Relaxed point defects in Ga2S2Te (Cc)

Each is one defect in a periodic cell, named by the atoms that it adds and removes. Nearby atoms may have rearranged, and its site needn't be the most stable one. Unless it was free, the lattice is the bulk crystal's, which may come from another functional.

One S vacancy (Ga20S19Te10, charge +2), loosely relaxed in r2SCAN:
49
Lattice="8.0551 0 6.2583 9.565 3.4893 -5.9708 -5.8734 10.4679 -0.0958" pbc="T T T"
Te 5.375 13.205 -4.869
Ga 9.907 6.63 -3.465
Ga 3.824 9.872 -2.989
Ga 7.654 2.971 -2.928
Ga 7.673 9.869 -2.923
S 7.919 7.642 -2.414
S 1.958 11.123 -2.369
Te 9.957 10.896 -2.278
S 5.643 3.933 -2.2
S 13.619 4.089 -2.162
S 5.754 10.955 -2.195
S 1.827 4.195 -2.082
Te 9.546 4.443 -2.051
S 11.697 7.498 -2.061
Te -2.166 11.101 -1.997
Te 3.737 7.482 -1.853
Ga -3.888 7.491 -0.146
Ga -0.13 7.759 -0.108
Ga 7.909 7.527 -0.048
Ga 1.995 11.146 -0.04
Ga 11.454 13.67 -0.041
Ga 5.844 4.037 0.132
Ga 13.536 4.036 0.177
Ga 11.744 7.442 0.246
Ga 5.884 11.023 0.173
Ga 1.714 4.17 0.444
S -0.002 10.024 0.604
S 6.02 6.349 0.734
S -1.929 6.528 0.677
S 3.889 9.974 0.78
S 11.685 2.834 0.92
S 3.859 3.141 0.923
S 9.763 6.402 0.914
Te 2.074 6.869 0.905
S 11.891 9.711 0.935
Te 8.032 9.9 0.946
S 9.477 13.221 0.881
Te 7.99 2.996 1.056
Te 13.705 6.28 1.362
Ga 0.032 9.88 2.915
Ga 6.028 6.352 3.082
Ga 4.021 9.887 3.108
Ga 4.092 2.986 3.22
Ga 11.697 2.938 3.309
Ga 9.778 6.366 3.259
S 4.124 7.586 3.779
S 7.875 7.609 3.831
S 1.948 10.893 3.796
Te 6.108 4.105 4.283

One S vacancy (Ga20S19Te10, charge -2), relaxed in r2SCAN:
49
Lattice="8.0551 0 6.2583 9.565 3.4893 -5.9708 -5.8734 10.4679 -0.0958" pbc="T T T"
Te 5.323 13.158 -4.928
Ga 3.856 9.947 -3.083
Ga 7.754 3.066 -2.971
Ga 7.589 9.951 -2.793
Te 9.528 4.835 -2.421
S 1.997 11.207 -2.398
S 1.96 4.253 -2.252
S 5.692 3.897 -2.152
S 13.663 4.168 -2.159
S 7.647 7.789 -2.223
S 5.671 11.148 -2.17
S 11.69 7.449 -2.003
Te 3.763 7.729 -1.869
Te 9.588 11.133 -1.819
Te -2.355 11.235 -1.847
Ga -3.852 7.499 -0.162
Ga 1.973 11.063 -0.064
Ga 7.85 7.679 0
Ga 0.02 7.477 0.073
Ga 5.836 11.022 0.147
Ga 17.236 3.837 0.172
Ga 1.854 4.006 0.223
Ga 5.896 4.02 0.173
Ga 13.668 3.99 0.174
Ga 11.847 7.434 0.22
S 0.068 9.823 0.6
S 6.059 6.301 0.797
S -1.961 6.491 0.794
S 3.865 9.963 0.813
S 11.727 2.848 0.875
Te 8.069 2.954 0.939
S 9.771 6.542 0.932
S 11.926 9.723 0.861
S 9.518 13.135 0.896
S 3.974 3.076 0.988
Ga 0.252 2.3 1.096
Te 2.005 6.377 1.168
Te 13.728 6.195 1.431
Te 7.669 9.8 1.403
Ga 0.019 9.842 2.933
Ga 6.092 6.331 3.119
Ga 3.966 9.887 3.137
Ga 11.78 2.957 3.226
Ga 4.062 3.043 3.334
Ga 9.922 6.488 3.257
S 1.931 10.866 3.718
S 4.193 7.576 3.775
S 7.93 7.487 3.991
Te 6.191 4.077 4.287

One S vacancy (Ga20S19Te10, charge -3, atomic moments summing to 0.6 μB), loosely relaxed in r2SCAN:
49
Lattice="8.0551 0 6.2583 9.565 3.4893 -5.9708 -5.8734 10.4679 -0.0958" pbc="T T T"
Te 5.345 13.227 -4.931
Ga 9.221 6.114 -4.811
Ga 3.875 9.941 -3.091
Ga 7.724 3.038 -2.966
Ga 7.616 9.967 -2.808
Te 9.466 4.779 -2.406
S 2.003 11.176 -2.39
S 7.64 7.802 -2.231
S 5.689 11.155 -2.183
S 5.672 3.877 -2.14
S 13.715 4.149 -2.142
S 11.718 7.411 -2.009
Te 3.773 7.726 -1.875
Te -2.324 11.24 -1.877
Te 9.64 11.111 -1.837
Ga -3.838 7.569 -0.15
Ga 1.994 11.044 -0.057
Ga 7.852 7.674 -0.012
Ga 0.065 7.453 0.081
Ga 5.854 11.026 0.138
Ga 1.681 3.872 0.234
Ga 5.881 3.975 0.189
Ga 13.713 3.955 0.189
Ga 11.88 7.44 0.206
Ga 17.261 3.988 0.257
S 0.099 9.806 0.608
S 6.088 6.275 0.805
S -1.95 6.524 0.787
S 3.895 9.956 0.812
S 11.739 2.847 0.852
S 9.792 6.575 0.904
S 11.963 9.728 0.854
S 9.541 13.098 0.906
Te 8.047 2.915 0.987
S 3.973 3.042 1.001
Te 2.056 6.312 1.09
Te 13.728 6.168 1.447
Te 7.695 9.801 1.383
Ga 0.079 9.842 2.947
Ga 6.107 6.327 3.128
Ga 3.976 9.889 3.145
Ga 11.756 2.975 3.21
Ga 9.945 6.477 3.221
Ga 4.096 3.021 3.309
S 1.969 10.864 3.742
S 4.21 7.585 3.777
S 9.998 4.268 3.925
S 7.953 7.476 3.986
Te 6.196 4.084 4.319

One Te vacancy (Ga20S20Te9, charge -2), loosely relaxed in r2SCAN:
49
Lattice="8.0551 0 6.2583 9.565 3.4893 -5.9708 -5.8734 10.4679 -0.0958" pbc="T T T"
Te 5.442 13.335 -4.941
Ga 3.787 9.774 -3.028
Ga 7.646 9.938 -2.895
Ga 9.572 5.825 -2.753
Ga 8.267 3.143 -2.633
S 1.921 10.896 -2.406
S 5.73 4.029 -2.263
S 13.665 4.209 -2.294
S 7.749 7.707 -2.284
S 5.655 10.993 -2.233
S 11.585 7.412 -2.11
Te -2.207 11.278 -1.995
Te 3.79 7.519 -1.908
Te 9.511 11.232 -1.757
Ga 1.907 4.015 -0.105
Ga -3.959 7.585 -0.095
Ga 1.991 10.962 -0.15
Ga 5.813 4.027 0.004
Ga 13.796 4.07 0.033
Ga -0.022 7.497 0.01
Ga 7.799 7.622 -0.014
Ga 5.848 11.03 0.089
Ga 11.761 7.467 0.151
S 0.129 2.771 0.601
S 0.089 9.806 0.613
S -2.027 6.541 0.73
Te 7.959 2.909 0.801
S 11.86 2.861 0.753
S 3.896 3.042 0.822
S 5.989 6.314 0.759
S 9.714 6.493 0.841
S 3.898 9.932 0.783
S 15.631 3.105 0.942
S 11.852 9.749 0.867
Te 1.817 6.224 1.177
Te 13.633 6.248 1.303
Te 7.707 9.788 1.286
Ga 0.09 9.915 2.932
Ga 11.919 3.03 3.11
Ga 6 6.415 3.078
Ga 4.003 9.994 3.101
Ga 3.996 3.048 3.155
Ga 9.876 6.443 3.185
S 2.001 11.031 3.682
S 9.946 4.164 3.797
S 4.14 7.699 3.814
S 7.914 7.491 3.938
Te 6.013 4.157 4.192
Ga 7.939 0.596 6.12

One Ga vacancy (Ga19S20Te10, charge -3), relaxed in r2SCAN:
49
Lattice="8.0551 0 6.2583 9.565 3.4893 -5.9708 -5.8734 10.4679 -0.0958" pbc="T T T"
Te 5.419 13.242 -4.794
Ga 3.826 9.909 -3.118
Ga 7.831 3.032 -2.896
Ga 7.634 9.868 -2.853
S 1.921 11.104 -2.446
S 7.759 7.693 -2.316
S 5.725 3.93 -2.221
S 13.74 4.211 -2.206
S 5.688 11.042 -2.219
S 11.556 7.377 -2.074
Te 9.617 4.413 -2.007
Te 3.72 7.702 -1.867
Te -2.262 11.215 -1.914
Te 9.564 11.146 -1.807
Ga -3.884 7.622 -0.173
Ga 1.846 3.916 -0.108
Ga 7.851 7.619 -0.098
Ga 1.952 11.033 -0.135
Ga -0.036 0.612 -0.004
Ga -0.016 7.419 0.034
Ga 5.843 3.996 0.09
Ga 13.764 4.069 0.117
Ga 11.826 7.476 0.128
Ga 5.861 11.014 0.087
S 0.034 2.786 0.5
S 0.118 9.729 0.612
S 6.028 6.288 0.709
S -2.014 6.5 0.75
S 11.849 2.829 0.81
S 3.87 3.038 0.84
S 11.903 9.764 0.822
S 3.876 9.997 0.781
S 9.766 6.567 0.882
S 15.624 2.981 0.975
Te 1.893 6.17 1.109
Te 7.738 2.751 1.227
Te 7.676 9.743 1.311
Te 13.653 6.253 1.4
Ga 6.012 6.388 3.027
Ga 0.091 9.866 2.951
Ga 11.876 2.932 3.136
Ga 3.994 9.934 3.101
Ga 3.946 3.09 3.195
Ga 9.902 6.507 3.176
S 4.148 7.655 3.712
S 10.038 4.218 3.791
S 2.012 10.875 3.8
S 7.898 7.458 3.947
Te 5.997 4.18 4.236

One Ga vacancy (Ga19S20Te10, charge -2, atomic moments summing to 0.6 μB), loosely relaxed in r2SCAN:
49
Lattice="8.0551 0 6.2583 9.565 3.4893 -5.9708 -5.8734 10.4679 -0.0958" pbc="T T T"
Te 5.517 13.284 -4.931
Ga 3.819 9.886 -3.099
Ga 7.738 2.925 -2.943
Ga 7.616 9.867 -2.863
S 1.87 11.043 -2.445
S 7.746 7.693 -2.297
S 5.72 3.94 -2.237
S 13.72 4.184 -2.192
S 5.675 11.059 -2.244
S 11.567 7.31 -2.066
Te -2.265 11.248 -1.929
Te 9.532 4.222 -1.83
Te 3.697 7.698 -1.841
Te 9.535 11.15 -1.801
Ga -0.021 0.621 -0.063
Ga 1.868 3.92 -0.089
Ga -3.903 7.568 -0.129
Ga 7.831 7.643 -0.078
Ga 1.952 11.008 -0.123
Ga -0.005 7.444 0.034
Ga 5.825 4.05 0.093
Ga 13.771 4.097 0.13
Ga 11.811 7.461 0.135
Ga 5.849 11.036 0.07
S 0.104 2.743 0.619
S 0.104 9.783 0.632
S 6.003 6.323 0.737
S -2.01 6.497 0.733
S 11.867 2.851 0.803
S 3.917 3.026 0.85
S 11.878 9.775 0.833
S 3.873 10.002 0.787
Te 7.954 2.913 0.923
S 9.747 6.576 0.9
S 15.653 2.988 0.962
Te 1.869 6.172 1.132
Te 7.65 9.771 1.312
Te 13.671 6.288 1.389
Ga 0.09 9.866 2.974
Ga 11.861 2.952 3.128
Ga 6.014 6.388 3.066
Ga 3.994 9.936 3.111
Ga 3.971 3.057 3.214
Ga 9.887 6.501 3.197
S 2.005 10.947 3.745
S 10.01 4.207 3.811
S 4.135 7.64 3.778
S 7.897 7.486 3.957
Te 6.063 4.119 4.146

One interstitial S atom (Ga20S21Te10, charge -2), loosely relaxed in r2SCAN:
51
Lattice="8.0551 0 6.2583 9.565 3.4893 -5.9708 -5.8734 10.4679 -0.0958" pbc="T T T"
S 7.345 9.142 -5.199
Te 4.837 13.134 -4.544
Ga 8.213 2.872 -3.202
Ga 3.818 9.845 -3.115
Ga 7.705 9.908 -3.066
Ga 9.681 6.457 -3.041
S 5.828 3.866 -2.304
S 13.642 4.185 -2.334
S 2.091 11.216 -2.348
S 11.582 7.568 -2.163
S 7.84 7.693 -2.234
S 5.749 10.884 -2.234
Te -2.111 11.143 -1.857
Te 9.507 11.296 -1.894
Te 3.653 7.672 -1.845
Te 9.339 4.457 -1.538
Ga -0.127 0.632 -0.083
Ga 1.971 4.15 -0.095
Ga 5.897 3.998 -0.028
Ga 13.56 4.091 -0.004
Ga -0.511 7.081 -0.047
Ga -3.704 7.488 -0.037
Ga 2.269 11.306 0.019
Ga 7.847 7.543 0.059
Ga 6.017 10.968 0.101
Ga 11.727 7.57 0.183
S -1.892 8.781 0.334
S 0.094 2.89 0.592
S 0.601 10.008 0.637
S 5.932 6.314 0.657
S 11.824 2.752 0.824
S 3.872 3.09 0.766
S 15.494 3.125 0.831
S 11.828 9.823 0.806
S 4.066 10.025 0.843
S 9.772 6.52 0.908
Te 1.684 6.373 1.078
Te 7.887 3.078 1.272
Te 7.91 9.774 1.268
Te 13.494 6.208 1.359
Ga 0.216 10.025 2.824
Ga 5.893 6.365 2.984
Ga 3.924 2.97 3.082
Ga 11.946 2.866 3.197
Ga 9.855 6.422 3.227
Ga 4.102 9.909 3.184
S 10.042 4.152 3.841
S 4.06 7.616 3.784
S 2.12 11.041 3.803
S 7.814 7.29 3.883
Te 5.876 4.114 4.165

One interstitial Te atom (Ga20S20Te11, charge -2), loosely relaxed in r2SCAN:
51
Lattice="8.0551 0 6.2583 9.565 3.4893 -5.9708 -5.8734 10.4679 -0.0958" pbc="T T T"
Te 5.193 13.099 -4.629
Ga 3.793 10.135 -3.226
Ga 7.737 3.003 -2.969
Ga 9.737 6.515 -3.03
Ga 7.721 9.996 -2.931
S 2.021 11.274 -2.442
S 5.762 4.042 -2.199
S 13.492 4.236 -2.162
S 7.871 7.71 -2.249
S 11.608 7.612 -2.134
Te 3.866 7.796 -2.079
S 5.773 10.937 -2.117
Te 9.641 11.315 -1.873
Te 9.63 4.306 -1.831
Te -2.098 11.215 -1.828
Ga 1.911 9.332 -0.487
Ga 2.014 4.183 -0.064
Ga -3.824 7.535 -0.095
Ga -0.023 0.568 0.003
Ga -0.282 7.303 0.035
Ga 13.626 4.107 0.142
Ga 5.966 4.218 0.145
Ga 7.896 7.642 0.079
Ga 11.731 7.562 0.198
Ga 5.921 10.919 0.229
S 0.17 2.887 0.623
S 5.922 6.522 0.701
S -1.187 9.219 0.674
S 11.799 9.826 0.724
Te 0.519 11.445 0.741
S 3.93 3.241 0.841
S -2.186 6.062 0.773
S 11.86 2.785 0.916
S 9.767 6.487 0.905
S 15.556 3.115 0.968
S 3.998 10.025 0.969
Te 8.086 3.203 1.093
Te 1.847 6.412 1.095
Te 7.998 9.874 1.242
Te 13.624 6.326 1.33
Ga -0.132 9.989 2.766
Ga 5.988 6.406 3.026
Ga 11.925 2.921 3.24
Ga 3.973 3.007 3.163
Ga 9.916 6.507 3.248
Ga 4.055 10.043 3.227
S 4.223 7.715 3.846
S 10.07 4.235 3.881
S 7.889 7.396 3.941
S 2.065 10.986 3.934
Te 5.943 4.161 4.217

One interstitial Te atom (Ga20S20Te11, charge -1, atomic moments summing to 0.6 μB), loosely relaxed in r2SCAN:
51
Lattice="8.0551 0 6.2583 9.565 3.4893 -5.9708 -5.8734 10.4679 -0.0958" pbc="T T T"
Te 5.199 13.098 -4.638
Ga 3.803 10.222 -3.284
Ga 7.744 3.013 -2.968
Ga 9.721 6.485 -3.012
Ga 7.715 9.973 -2.925
S 2.017 11.275 -2.443
S 5.765 4.043 -2.21
S 7.86 7.694 -2.234
S 13.521 4.253 -2.149
S 11.584 7.602 -2.132
Te 3.804 7.853 -2.121
S 5.773 10.945 -2.128
Te 9.626 11.294 -1.855
Te 9.653 4.264 -1.819
Te -2.097 11.206 -1.839
Ga 2.128 9.387 -0.413
Ga 2.026 4.2 -0.05
Ga -3.847 7.535 -0.115
Ga -0.011 0.573 -0.008
Ga -0.338 7.246 0.045
Ga 5.958 4.215 0.123
Ga 7.881 7.652 0.091
Ga 13.635 4.124 0.167
Ga 11.708 7.572 0.194
Ga 5.973 10.949 0.208
S 0.19 2.893 0.638
S 5.917 6.503 0.701
S -1.171 9.197 0.654
S 11.786 9.84 0.694
Te 0.549 11.364 0.675
S 3.944 3.228 0.839
S -2.229 6.046 0.78
S 11.852 2.801 0.911
S 9.753 6.479 0.895
S 15.57 3.127 0.968
S 4.081 9.973 0.99
Te 8.031 3.128 1.102
Te 1.841 6.472 1.097
Te 8.034 9.889 1.253
Te 13.594 6.364 1.368
Ga -0.135 9.953 2.769
Ga 5.976 6.415 3.029
Ga 11.924 2.919 3.238
Ga 3.965 3.026 3.167
Ga 9.855 6.498 3.222
Ga 4.037 10.035 3.264
S 4.201 7.703 3.833
S 10.077 4.251 3.889
S 2.045 10.993 3.92
S 7.865 7.412 3.963
Te 5.947 4.167 4.224

One interstitial Ga atom (Ga21S20Te10, charge +3), loosely relaxed in r2SCAN:
51
Lattice="8.0551 0 6.2583 9.565 3.4893 -5.9708 -5.8734 10.4679 -0.0958" pbc="T T T"
Te 5.675 13.117 -4.854
Ga 9.681 6.382 -2.971
Ga 3.694 9.794 -2.977
Ga 7.568 9.783 -3.014
Ga 7.77 2.923 -2.92
Te 9.807 10.942 -2.361
S 7.76 7.526 -2.304
S 5.789 3.94 -2.183
S 11.572 7.514 -2.181
S 5.66 10.832 -2.185
S 1.916 11.139 -2.236
S 13.579 4.053 -1.998
Te 9.803 4.08 -1.938
Te 3.604 7.434 -1.908
Ga -0.583 7.44 -0.26
Ga -1.479 9.69 -0.058
Ga 1.964 4.214 0.043
Ga 7.812 7.496 0.031
Ga 0.081 0.611 0.086
Ga 2.175 11.387 0.074
Ga 5.893 4.033 0.159
Ga 11.666 7.468 0.159
Ga 5.88 10.919 0.162
Ga 13.686 4.055 0.307
S 0.121 2.909 0.67
S -2.238 6.025 0.654
S 5.85 6.349 0.676
S 3.832 3.049 0.8
S 9.723 6.354 0.776
Te 1.753 6.775 0.793
Te 8.104 9.907 0.829
S 11.658 9.745 0.92
S 3.858 9.956 0.864
S 11.861 2.74 0.991
S 15.712 3.01 1.004
Te 8.106 3.24 1.133
S 0.061 10.952 1.077
Te 13.572 6.338 1.409
Ga 5.865 6.22 2.976
Ga 3.936 2.857 3.142
Ga 9.771 6.271 3.086
Ga 3.962 9.787 3.205
Ga 0.127 10.049 3.173
Ga 11.923 2.911 3.317
S 7.784 7.261 3.695
S 4.02 7.505 3.805
Te 6.206 10.856 3.882
S 2.136 11.024 3.938
S 10.009 4.05 3.97
Te 5.917 3.992 4.182
Ga 4.023 7.304 6.147

One interstitial Ga atom (Ga21S20Te10, charge +1), relaxed in r2SCAN:
51
Lattice="8.0551 0 6.2583 9.565 3.4893 -5.9708 -5.8734 10.4679 -0.0958" pbc="T T T"
Te 5.697 13.059 -4.843
Ga 9.731 6.431 -3.014
Ga 3.744 9.795 -3.031
Ga 7.635 9.88 -2.961
Ga 7.822 2.975 -2.89
S 7.83 7.581 -2.306
S 1.981 11.186 -2.28
S 5.667 10.844 -2.159
S 5.835 3.931 -2.138
S 13.613 4.168 -2.064
S 11.595 7.547 -2.12
Te 9.846 4.147 -1.929
Te 9.547 11.25 -1.896
Te 3.549 7.622 -1.784
Ga -0.469 7.283 -0.137
Ga 2.042 4.185 -0.027
Ga 7.84 7.42 0.022
Ga -1.416 9.542 -0.049
Ga 2.222 11.33 0.044
Ga 0.106 0.566 0.093
Ga 5.948 3.958 0.215
Ga 13.751 4.043 0.24
Ga 11.708 7.43 0.207
Ga 5.936 10.834 0.169
S 0.199 2.824 0.637
S -2.263 6.004 0.729
S 5.886 6.276 0.681
S 3.886 3.016 0.83
S 9.758 6.333 0.826
S 11.662 9.733 0.878
S 3.894 9.916 0.883
S 11.972 2.658 0.957
S 15.755 2.993 1.036
S 0.105 10.927 0.975
Te 7.997 9.696 1.08
Te 8.166 3.163 1.172
Te 1.558 6.367 1.18
Te 13.534 6.221 1.505
Ga 5.928 6.238 2.993
Ga 9.874 6.332 3.145
Ga 0.142 10.09 3.09
Ga 3.95 2.937 3.182
Ga 3.969 9.79 3.211
Ga 11.999 2.927 3.275
S 7.838 7.214 3.791
S 4.066 7.509 3.808
S 10.096 4.057 3.91
S 2.159 11.027 3.942
Te 6.158 10.893 3.965
Te 5.94 4.034 4.23
Ga 4.045 7.274 6.144

S in place of one Ga atom (Ga19S21Te10, charge +3), loosely relaxed in r2SCAN:
50
Lattice="8.0551 0 6.2583 9.565 3.4893 -5.9708 -5.8734 10.4679 -0.0958" pbc="T T T"
Ga 7.767 2.784 -2.999
Ga 3.815 9.781 -2.97
Ga 7.636 9.891 -2.862
S 1.905 10.988 -2.365
S 9.717 5.833 -2.34
Te 10.245 3.468 -2.239
S 5.873 3.915 -2.238
S 7.456 7.749 -2.223
Te 9.922 10.853 -2.163
S 5.662 11.025 -2.241
S 13.727 4.06 -2.116
S 11.406 7.019 -2.104
Te -2.131 11.056 -2.005
Te 3.759 7.35 -1.914
Ga -0.091 0.923 -0.146
Ga 1.874 4.081 -0.085
Ga -3.97 7.631 -0.074
Ga -0.119 7.673 -0.059
Ga 7.707 7.719 0.016
Ga 1.977 11.102 -0.018
Ga 5.909 4.068 0.13
Ga 5.846 11.043 0.115
Ga 13.738 4.061 0.24
Ga 11.679 7.424 0.24
S -0.038 3.079 0.451
S 3.892 3.039 0.742
S -2.023 6.642 0.734
S 0.061 9.935 0.669
S 5.915 6.354 0.794
Te 2.083 6.627 0.801
S 3.883 9.959 0.762
Te -3.882 10.18 0.811
S 11.84 2.85 0.888
Te 8.095 3.036 0.914
S 15.74 3.043 0.907
S 9.626 6.528 0.869
S 11.854 9.781 0.944
Te 7.906 10.005 1.119
Te 13.604 6.325 1.475
Ga 4.01 2.829 3.041
Ga 0.167 9.817 3.004
Ga 5.86 6.4 3.102
Ga 3.932 9.975 3.095
Ga 11.919 2.927 3.225
Ga 9.737 6.397 3.152
S 7.857 0.608 3.787
S 10.038 4.138 3.841
S 7.81 7.488 3.879
S 4.028 7.736 3.851
Te 5.585 4.232 4.413

S in place of one Ga atom (Ga19S21Te10, charge +1), loosely relaxed in r2SCAN:
50
Lattice="8.0551 0 6.2583 9.565 3.4893 -5.9708 -5.8734 10.4679 -0.0958" pbc="T T T"
S 8.681 5.933 -5.333
Te 5.416 13.524 -4.848
Ga 7.572 2.644 -2.999
Ga 3.815 9.834 -2.889
Ga 7.656 9.72 -2.849
S 7.693 7.558 -2.282
S 1.782 10.808 -2.294
S 5.743 3.871 -2.222
Te 9.901 10.838 -2.236
S 5.744 10.95 -2.209
Te 9.7 3.526 -1.958
S 13.695 4.192 -2.04
S 11.834 7.682 -2.015
Te 3.773 7.357 -1.899
Te -2.219 11.133 -1.909
Ga 7.786 7.673 -0.062
Ga -0.132 7.717 -0.034
Ga 1.954 11.084 0.003
Ga 2.133 4.24 0.077
Ga 5.941 4.18 0.136
Ga -3.977 7.641 0.054
Ga 5.853 11.047 0.131
Ga 17.251 3.868 0.249
Ga 11.757 7.518 0.182
Ga 13.632 4.041 0.285
Te 8.248 3.146 0.68
S -2.001 6.579 0.719
S -0.004 10.001 0.716
S 5.956 6.437 0.793
S 9.694 6.535 0.849
Te 2.188 6.861 0.778
S 3.873 10 0.819
S 9.513 13.085 0.828
S 11.732 2.847 0.923
S 4.076 3.17 0.926
S 11.859 9.778 1.052
Te 7.883 9.926 1.102
S 0.86 3.039 1.473
Te 13.543 6.317 1.515
Ga 0.023 9.82 3.048
Ga 5.963 6.416 3.15
Ga 9.735 6.435 3.151
Ga 3.966 9.91 3.171
Ga 11.804 2.905 3.267
Ga 4.125 3.118 3.341
S 1.943 10.882 3.774
S 7.855 7.616 3.888
S 4.099 7.659 3.937
S 9.974 4.193 3.99
Te 6.362 4.086 4.051

Te in place of one Ga atom (Ga19S20Te11, charge +1), relaxed in r2SCAN:
50
Lattice="8.0551 0 6.2583 9.565 3.4893 -5.9708 -5.8734 10.4679 -0.0958" pbc="T T T"
Te 9.039 4.308 -5.567
Te 5.223 13.216 -4.684
Ga 3.87 9.879 -3.128
Ga 7.453 2.81 -2.969
Ga 7.75 9.976 -2.954
Ga 9.721 6.56 -2.906
S 1.955 11.021 -2.37
S 5.764 10.996 -2.277
S 5.593 3.968 -2.223
S 13.643 4.063 -2.212
S 7.805 7.705 -2.249
S 11.689 7.503 -2.067
Te 3.946 7.569 -2.092
Te 9.378 4.149 -1.857
Te -2.332 11.121 -1.944
Te 9.713 11.145 -1.9
Ga -3.873 7.637 -0.186
Ga 1.982 10.941 -0.062
Ga 2.177 4.32 0.025
Ga 0.037 7.516 -0.02
Ga 13.608 3.861 0.146
Ga 5.859 4.025 0.104
Ga 7.884 7.603 0.072
Ga 5.855 10.984 0.067
Ga 11.851 7.469 0.249
S 0.008 9.824 0.521
S -1.958 6.524 0.673
S 3.916 9.861 0.654
S 11.65 2.793 0.845
S 3.937 3.005 0.84
S 0.292 3.331 0.81
S 6.041 6.285 0.765
S 11.935 9.751 0.811
S 9.818 6.484 0.873
S 9.375 12.899 0.946
Te 7.966 2.88 1.036
Te 2.161 6.632 1.043
Te 13.839 6.182 1.238
Te 7.734 9.802 1.303
Ga 0.139 9.884 2.847
Ga 3.907 9.951 2.991
Ga 6.041 6.353 3.106
Ga 4.021 2.874 3.187
Ga 11.728 2.87 3.212
Ga 9.93 6.46 3.213
S 1.978 11.112 3.349
S 4.184 7.633 3.768
S 9.958 4.219 3.943
S 7.949 7.459 3.905
Te 6.134 3.969 4.107

Ga in place of one S atom (Ga21S19Te10, charge +1), relaxed in r2SCAN:
50
Lattice="8.0551 0 6.2583 9.565 3.4893 -5.9708 -5.8734 10.4679 -0.0958" pbc="T T T"
Ga 9.613 6.406 -2.955
Ga 3.814 9.888 -3.04
Ga 7.626 2.958 -2.945
Ga 7.718 9.948 -2.93
S 5.751 4.236 -2.468
S 1.955 11.176 -2.25
S 11.65 7.284 -2.213
S 7.768 7.668 -2.238
S 5.741 10.981 -2.206
S 13.738 3.863 -2.096
Te 3.735 7.645 -1.874
Te 9.575 4.09 -1.769
Te 9.727 10.963 -1.781
Te -1.915 11.361 -1.842
Ga 1.723 3.918 -0.205
Ga 5.517 4.109 -0.089
Ga -3.914 7.583 -0.086
Ga 0.039 7.484 0.01
Ga -0.092 0.535 0.086
Ga 11.732 7.515 0.115
Ga 7.818 7.666 0.092
Ga 5.923 11.088 0.115
Ga 1.997 11.166 0.102
Ga 13.797 4.056 0.199
Ga 3.605 2.621 0.398
S -0.239 2.778 0.691
S -1.99 6.512 0.697
S 0.194 9.815 0.739
S 5.959 6.417 0.75
S 11.867 2.921 0.85
Te 13.932 6.53 0.914
S 9.761 6.563 0.868
S 11.858 9.808 0.872
S 9.753 13.319 0.908
Te 7.765 3.23 1.012
S 3.952 10.181 0.967
Te 1.84 6.123 1.101
Te -3.975 9.85 1.067
Te 7.769 9.881 1.357
Ga 3.883 2.45 2.809
Ga 5.989 6.331 3.052
Ga 0.221 9.726 3.067
Ga 11.867 3.113 3.158
Ga 9.865 6.5 3.206
Ga 4.122 10.018 3.314
Te 6.084 3.749 3.725
S 9.874 4.217 3.698
S 4.182 7.666 3.839
S 7.854 7.43 3.937
S 2.068 10.954 3.893

Ga in place of one S atom (Ga21S19Te10, charge -1), relaxed in r2SCAN:
50
Lattice="8.0551 0 6.2583 9.565 3.4893 -5.9708 -5.8734 10.4679 -0.0958" pbc="T T T"
Ga 9.603 6.434 -3.073
Ga 3.869 9.859 -3.119
Ga 7.761 2.934 -2.953
Ga 7.722 9.98 -2.931
S 5.846 4.085 -2.385
S 2.012 11.128 -2.378
S 7.749 7.703 -2.295
S 11.569 7.395 -2.247
S 5.742 10.988 -2.212
S 13.775 3.976 -2.106
Te 9.612 4.234 -1.82
Te 3.645 7.714 -1.794
Te 9.737 11.034 -1.822
Te -1.954 11.366 -1.839
Ga 1.756 3.901 -0.25
Ga -3.891 7.604 -0.174
Ga 5.752 3.888 0
Ga 0.019 7.469 -0.019
Ga 11.753 7.476 0.037
Ga 7.798 7.598 0.041
Ga 2.044 11.058 -0.025
Ga -0.074 0.567 0.055
Ga 5.888 11.002 0.12
Ga 13.786 3.992 0.185
Ga 3.674 2.699 0.444
S -0.254 2.833 0.575
S 6.024 6.264 0.709
S -1.993 6.537 0.708
S 0.193 9.761 0.664
S 11.872 2.804 0.835
S 11.923 9.771 0.806
S 9.746 6.588 0.851
S 3.957 10.015 0.93
S 9.798 13.322 0.886
Te 1.851 6.122 1.04
Te 7.828 2.848 1.147
Te -3.984 9.826 1.054
Te 7.788 9.823 1.278
Te 13.502 6.222 1.386
Ga 3.959 2.644 2.863
Ga 5.966 6.325 3.009
Ga 0.218 9.799 3.008
Ga 11.919 3.103 3.14
Ga 9.864 6.519 3.168
Ga 4.097 10.063 3.285
S 9.928 4.232 3.664
S 4.184 7.762 3.769
S 7.844 7.434 3.915
S 2.06 11.006 3.873
Te 5.625 4.148 4.241

Ga in place of one S atom (Ga21S19Te10, charge -3), relaxed in r2SCAN:
50
Lattice="8.0551 0 6.2583 9.565 3.4893 -5.9708 -5.8734 10.4679 -0.0958" pbc="T T T"
Te 5.457 13.251 -4.98
Ga 9.662 6.431 -3.057
Ga 3.823 9.921 -3.148
Ga 7.719 3.018 -2.959
Ga 3.948 3.035 -2.919
Ga 7.72 9.985 -2.935
S 1.939 11.181 -2.519
S 5.884 4.249 -2.345
S 7.797 7.715 -2.262
S 5.741 11.007 -2.275
S 11.615 7.41 -2.219
S 13.608 3.943 -2.095
Te 3.64 7.725 -1.883
Te 9.656 4.217 -1.835
Te 9.701 11.065 -1.81
Te -1.564 11.519 -1.415
Ga 1.848 3.91 -0.163
Ga 1.934 11.095 -0.171
Ga -0.138 0.568 -0.066
Ga 0.007 7.462 0.002
Ga 5.785 4.035 0.057
Ga 11.728 7.484 0.067
Ga 7.79 7.667 0.093
Ga 5.715 10.976 0.066
Ga 13.673 3.966 0.199
S -0.185 2.835 0.606
Ga 3.806 2.788 0.567
S 3.767 9.97 0.574
S -2.001 6.506 0.716
S 0.169 9.724 0.719
S 6.032 6.348 0.763
S 9.715 6.589 0.848
S 11.888 9.753 0.787
S 11.848 2.747 0.987
S 15.606 2.92 0.988
Te 1.877 6.177 1.048
Te 7.849 2.846 1.087
Te 7.642 9.893 1.315
Te 13.502 6.229 1.364
Ga 4.013 2.651 2.951
Ga 5.941 6.239 3.089
Ga 0.174 9.871 3.073
Ga 4.389 10.178 3.136
Ga 9.869 6.452 3.169
S 9.967 4.183 3.737
S 4.206 7.582 3.759
S 7.825 0.603 3.927
S 7.857 7.37 3.931
Te 5.804 4.006 4.271
Ga 4.161 7.548 6.008
